Relaxed crystal structures

Nb2B3S (P-3m1), relaxed in r2SCAN:
{"group": "P-3m1", "cell": {"a": 3.159, "c": 16.456}, "sites": [["Nb", "2c", 0, 0, 0.4003], ["Nb", "2c", 0, 0, 0.2042], ["B", "2d", "1/3", "2/3", 0.4989], ["B", "2d", "1/3", "2/3", 0.3004], ["B", "2d", "1/3", "2/3", 0.6987], ["S", "2d", "1/3", "2/3", 0.104]]}

Hf2CdB3 (P-3m1), relaxed in r2SCAN:
{"group": "P-3m1", "cell": {"a": 3.149, "c": 17.826}, "sites": [["Hf", "2c", 0, 0, 0.4021], ["Hf", "2c", 0, 0, 0.2108], ["B", "2d", "1/3", "2/3", 0.5001], ["B", "2d", "1/3", "2/3", 0.305], ["B", "2d", "1/3", "2/3", 0.6955], ["Cd", "2d", "1/3", "2/3", 0.0697]]}

Hf2CdB3 (R-3m), relaxed in r2SCAN:
{"group": "R-3m", "cell": {"a": 3.151, "c": 53.406}, "sites": [["Hf", "6c", 0, 0, 0.0327], ["Hf", "6c", 0, 0, 0.0965], ["B", "6c", 0, 0, 0.3334], ["B", "6c", 0, 0, 0.3986], ["B", "6c", 0, 0, 0.2682], ["Cd", "6c", 0, 0, 0.1898]]}

Ti4Cd3B6 (P-6m2), relaxed in r2SCAN:
{"group": "P-6m2", "cell": {"a": 3.041, "c": 19.422}, "sites": [["Cd", "1a", 0, 0, 0], ["Cd", "2h", "1/3", "2/3", 0.1311], ["Ti", "2g", 0, 0, 0.2548], ["Ti", "2g", 0, 0, 0.4166], ["B", "1d", "1/3", "2/3", 0.5], ["B", "1f", "2/3", "1/3", 0.5], ["B", "2h", "1/3", "2/3", 0.3337], ["B", "2i", "2/3", "1/3", 0.3332]]}

Mg3Hf5B8 (P-6m2), relaxed in r2SCAN:
{"group": "P-6m2", "cell": {"a": 3.148, "c": 24.202}, "sites": [["Mg", "1a", 0, 0, 0], ["Mg", "2h", "1/3", "2/3", 0.1072], ["Hf", "2g", 0, 0, 0.2148], ["Hf", "2g", 0, 0, 0.3565], ["Hf", "1b", 0, 0, 0.5], ["B", "2h", "1/3", "2/3", 0.4283], ["B", "2i", "2/3", "1/3", 0.4282], ["B", "2h", "1/3", "2/3", 0.2846], ["B", "2i", "2/3", "1/3", 0.2843]]}

LiHf4B6 (P-6m2), relaxed in r2SCAN:
{"group": "P-6m2", "cell": {"a": 3.137, "c": 15.759}, "sites": [["Li", "1c", "1/3", "2/3", 0], ["Hf", "2g", 0, 0, 0.1721], ["Hf", "2g", 0, 0, 0.3891], ["B", "1d", "1/3", "2/3", 0.5], ["B", "1f", "2/3", "1/3", 0.5], ["B", "2h", "1/3", "2/3", 0.2787], ["B", "2i", "2/3", "1/3", 0.2786]]}

MgHf4B6 (P-6m2), relaxed in r2SCAN:
{"group": "P-6m2", "cell": {"a": 3.147, "c": 15.673}, "sites": [["Mg", "1c", "1/3", "2/3", 0], ["Hf", "2g", 0, 0, 0.1705], ["Hf", "2g", 0, 0, 0.3885], ["B", "1d", "1/3", "2/3", 0.5], ["B", "1f", "2/3", "1/3", 0.5], ["B", "2h", "1/3", "2/3", 0.2779], ["B", "2i", "2/3", "1/3", 0.2776]]}

Hf3CdB4 (P-6m2), relaxed in r2SCAN:
{"group": "P-6m2", "cell": {"a": 3.157, "c": 11.923}, "sites": [["Cd", "1c", "1/3", "2/3", 0], ["Hf", "2g", 0, 0, 0.2143], ["Hf", "1b", 0, 0, 0.5], ["B", "2h", "1/3", "2/3", 0.3542], ["B", "2i", "2/3", "1/3", 0.3535]]}

Ti3CdB4 (P-6m2), relaxed in r2SCAN:
{"group": "P-6m2", "cell": {"a": 3.035, "c": 11.237}, "sites": [["Cd", "1c", "1/3", "2/3", 0], ["Ti", "2g", 0, 0, 0.22], ["Ti", "1b", 0, 0, 0.5], ["B", "2h", "1/3", "2/3", 0.356], ["B", "2i", "2/3", "1/3", 0.3553]]}

Ti4CdB6 (P-6m2), relaxed in r2SCAN:
{"group": "P-6m2", "cell": {"a": 3.028, "c": 14.498}, "sites": [["Cd", "1c", "1/3", "2/3", 0], ["Ti", "2g", 0, 0, 0.1708], ["Ti", "2g", 0, 0, 0.3881], ["B", "1d", "1/3", "2/3", 0.5], ["B", "1f", "2/3", "1/3", 0.5], ["B", "2h", "1/3", "2/3", 0.277], ["B", "2i", "2/3", "1/3", 0.2763]]}

Hf3CdB4 (R-3m), relaxed in r2SCAN:
{"group": "R-3m", "cell": {"a": 3.153, "c": 35.686}, "sites": [["Cd", "3b", 0, 0, 0.5], ["Hf", "3a", 0, 0, 0], ["Hf", "6c", 0, 0, 0.0957], ["B", "6c", 0, 0, 0.3821], ["B", "6c", 0, 0, 0.2844]]}

Hf3CdB4 (P-6m2), relaxed in r2SCAN:
{"group": "P-6m2", "cell": {"a": 3.14, "c": 24.04}, "sites": [["Hf", "1e", "2/3", "1/3", 0], ["Cd", "2h", "1/3", "2/3", 0.1071], ["Hf", "2g", 0, 0, 0.2131], ["Hf", "2g", 0, 0, 0.3553], ["Hf", "1b", 0, 0, 0.5], ["B", "2h", "1/3", "2/3", 0.4277], ["B", "2i", "2/3", "1/3", 0.4277], ["B", "2h", "1/3", "2/3", 0.2829], ["B", "2i", "2/3", "1/3", 0.2826]]}

Hf3CdB4 (P3m1), relaxed in r2SCAN:
{"group": "P3m1", "cell": {"a": 3.147, "c": 23.947}, "sites": [["Cd", "1a", 0, 0, 0.0025], ["Cd", "1b", "1/3", "2/3", 0.1059], ["Hf", "1a", 0, 0, 0.211], ["Hf", "1a", 0, 0, 0.3536], ["Hf", "1a", 0, 0, 0.4992], ["Hf", "1a", 0, 0, 0.6436], ["Hf", "1a", 0, 0, 0.7896], ["Hf", "1b", "1/3", "2/3", 0.8957], ["B", "1b", "1/3", "2/3", 0.2811], ["B", "1c", "2/3", "1/3", 0.2807], ["B", "1b", "1/3", "2/3", 0.4263], ["B", "1c", "2/3", "1/3", 0.4264], ["B", "1b", "1/3", "2/3", 0.5714], ["B", "1c", "2/3", "1/3", 0.5715], ["B", "1b", "1/3", "2/3", 0.7168], ["B", "1c", "2/3", "1/3", 0.7172]]}

Mg3Hf5B8 (P-3m1), relaxed in r2SCAN:
{"group": "P-3m1", "cell": {"a": 3.148, "c": 24.211}, "sites": [["Mg", "1a", 0, 0, 0], ["Mg", "2d", "1/3", "2/3", 0.1074], ["Hf", "2c", 0, 0, 0.2149], ["Hf", "2c", 0, 0, 0.3565], ["Hf", "1b", 0, 0, 0.5], ["B", "2d", "1/3", "2/3", 0.4283], ["B", "2d", "1/3", "2/3", 0.5718], ["B", "2d", "1/3", "2/3", 0.2847], ["B", "2d", "1/3", "2/3", 0.7156]]}

Mg3Hf5B8 (P-3m1), relaxed in r2SCAN:
{"group": "P-3m1", "cell": {"a": 3.149, "c": 48.352}, "sites": [["Mg", "2d", "1/3", "2/3", 0.0271], ["Mg", "2d", "1/3", "2/3", 0.4203], ["Mg", "2d", "1/3", "2/3", 0.5265], ["Hf", "2d", "1/3", "2/3", 0.9189], ["Hf", "2d", "1/3", "2/3", 0.848], ["Hf", "2d", "1/3", "2/3", 0.7762], ["Hf", "2d", "1/3", "2/3", 0.7044], ["Hf", "2d", "1/3", "2/3", 0.6335], ["B", "2c", 0, 0, 0.1159], ["B", "2c", 0, 0, 0.1879], ["B", "2c", 0, 0, 0.2597], ["B", "2c", 0, 0, 0.3317], ["B", "2d", "1/3", "2/3", 0.116], ["B", "2d", "1/3", "2/3", 0.1879], ["B", "2d", "1/3", "2/3", 0.2597], ["B", "2d", "1/3", "2/3", 0.3316]]}
